Relaxed structures: monolayer BiOI on ZrSiTe

The learned potential PET-MAD placed the sheet on the contact. DFT then relaxed the sheet and the contact's outer planes.

The sheet on a slab of the contact (Bi16I16O16Si18Te18Zr18), relaxed in r2SCAN+rVV10:
102
Lattice="7.9689 7.9689 0 -7.9689 7.9689 0 0 0 30.8254" pbc="T T F"
Te 0 2.656 7.013
Te -2.656 5.313 7.013
Te 2.656 5.313 7.013
Te -5.313 7.969 7.013
Te 0 7.969 7.013
Te 5.313 7.969 7.013
Te -2.656 10.625 7.013
Te 2.656 10.625 7.013
Te 0 13.281 7.013
Zr 0 0 8.339
Zr -2.656 2.656 8.339
Zr 2.656 2.656 8.339
Zr -5.313 5.313 8.339
Zr 0 5.313 8.339
Zr 5.313 5.313 8.339
Zr -2.656 7.969 8.339
Zr 2.656 7.969 8.339
Zr 0 10.625 8.339
Si 1.327 1.328 10.456
Si -3.982 3.987 10.454
Si -1.33 3.986 10.457
Si 1.328 3.985 10.455
Si 3.984 3.985 10.454
Si -3.984 6.64 10.457
Si -1.327 6.642 10.46
Si 1.326 6.643 10.457
Si 3.986 6.643 10.456
Si 6.641 6.641 10.459
Si -3.984 9.297 10.455
Si -1.326 9.295 10.457
Si 1.325 9.294 10.454
Si 3.986 9.294 10.454
Si 6.64 9.296 10.457
Si -1.326 11.955 10.457
Si 1.325 11.956 10.454
Si 1.327 14.608 10.457
Zr -0.003 2.656 12.57
Zr -2.654 5.315 12.576
Zr 2.655 5.316 12.568
Zr -5.313 7.966 12.57
Zr -0.002 7.968 12.579
Zr 5.313 7.968 12.575
Zr -2.653 10.625 12.567
Zr 2.655 10.625 12.559
Zr -0.002 13.283 12.577
Te 0.004 0.005 13.923
Te 2.659 2.659 13.855
Te 0.006 5.306 13.918
Te 5.305 5.306 13.91
Te -2.663 7.975 13.916
Te 2.657 7.978 13.892
Te 0.008 10.627 13.894
Te 5.301 10.626 13.884
Te 2.658 13.271 13.886
I -1.491 6.519 17.644
I 2.498 6.497 17.644
I -1.515 10.509 17.642
I 2.502 10.513 17.599
I -1.458 2.538 17.66
I 2.492 2.536 17.704
I 6.49 6.529 17.656
I -5.473 6.554 17.658
Bi 0.505 0.549 19.506
Bi -3.479 4.534 19.5
Bi 0.505 4.533 19.505
Bi 4.489 4.532 19.505
Bi -3.48 8.518 19.505
Bi 0.504 8.516 19.498
Bi 4.49 8.517 19.5
Bi 0.504 12.503 19.5
O 0.503 2.542 20.738
O -1.492 4.533 20.725
O 2.498 4.535 20.734
O -3.479 6.521 20.724
O 0.505 6.531 20.722
O 4.489 6.53 20.723
O -5.47 8.516 20.737
O -1.481 8.517 20.721
O 2.496 8.518 20.712
O 6.476 8.517 20.727
O -3.477 10.511 20.733
O 0.506 10.509 20.712
O 4.487 10.509 20.715
O -1.483 12.501 20.723
O 2.497 12.5 20.715
O 0.505 14.488 20.727
Bi -1.487 2.541 21.945
Bi -5.472 6.526 21.945
Bi -1.488 6.525 21.944
Bi 2.497 6.525 21.943
Bi 6.482 6.525 21.945
Bi -1.488 10.51 21.943
Bi 2.497 10.51 21.938
Bi 2.497 2.541 21.95
I 0.503 0.545 23.8
I -3.482 4.53 23.796
I 0.503 4.536 23.799
I 4.492 4.534 23.799
I -3.476 8.515 23.799
I 0.507 8.519 23.795
I 4.486 8.518 23.796
I 0.507 12.498 23.796

The sheet on a slab of the contact (Bi8I8O8Si10Te10Zr10), relaxed in r2SCAN+rVV10:
54
Lattice="7.9689 0 0 0 7.9689 0 0 0 31.1193" pbc="T T F"
Te 5.578 0.797 7.018
Te 0.797 2.391 7.018
Te 3.985 3.985 7.018
Te 7.172 5.578 7.018
Te 2.391 7.172 7.018
Zr 0 0 8.465
Zr 3.188 1.594 8.465
Zr 6.375 3.188 8.465
Zr 1.594 4.781 8.465
Zr 4.781 6.375 8.465
Si 3.985 0 10.623
Si 1.594 0.796 10.623
Si 7.171 1.593 10.623
Si 4.781 2.39 10.625
Si 2.391 3.188 10.623
Si 7.968 3.985 10.623
Si 5.577 4.781 10.624
Si 3.187 5.579 10.623
Si 0.797 6.375 10.625
Si 6.375 7.171 10.623
Zr 5.577 0.789 12.78
Zr 0.796 2.391 12.777
Zr 3.983 3.991 12.781
Zr 7.165 5.577 12.781
Zr 2.398 7.171 12.781
Te 3.189 1.604 14.216
Te 6.37 3.175 14.216
Te 1.582 4.784 14.221
Te 0.011 7.965 14.211
Te 4.782 6.374 14.268
I 2.86 0.303 17.947
I 2.915 4.297 17.943
I 6.834 0.359 17.954
I 6.892 4.353 17.95
Bi 0.891 2.329 19.803
Bi 4.874 2.33 19.802
Bi 0.89 6.312 19.802
Bi 4.874 6.314 19.8
O 0.888 0.339 21.021
O 4.871 0.338 21.024
O 2.881 2.326 21.021
O 6.869 2.332 21.021
O 0.894 4.32 21.021
O 4.878 4.321 21.024
O 2.882 6.31 21.024
O 6.868 6.316 21.024
Bi 2.884 0.338 22.243
Bi 6.868 0.335 22.242
Bi 2.882 4.323 22.244
Bi 6.865 4.32 22.243
I 0.89 2.328 24.095
I 4.875 2.328 24.094
I 0.89 6.313 24.094
I 4.875 6.313 24.095
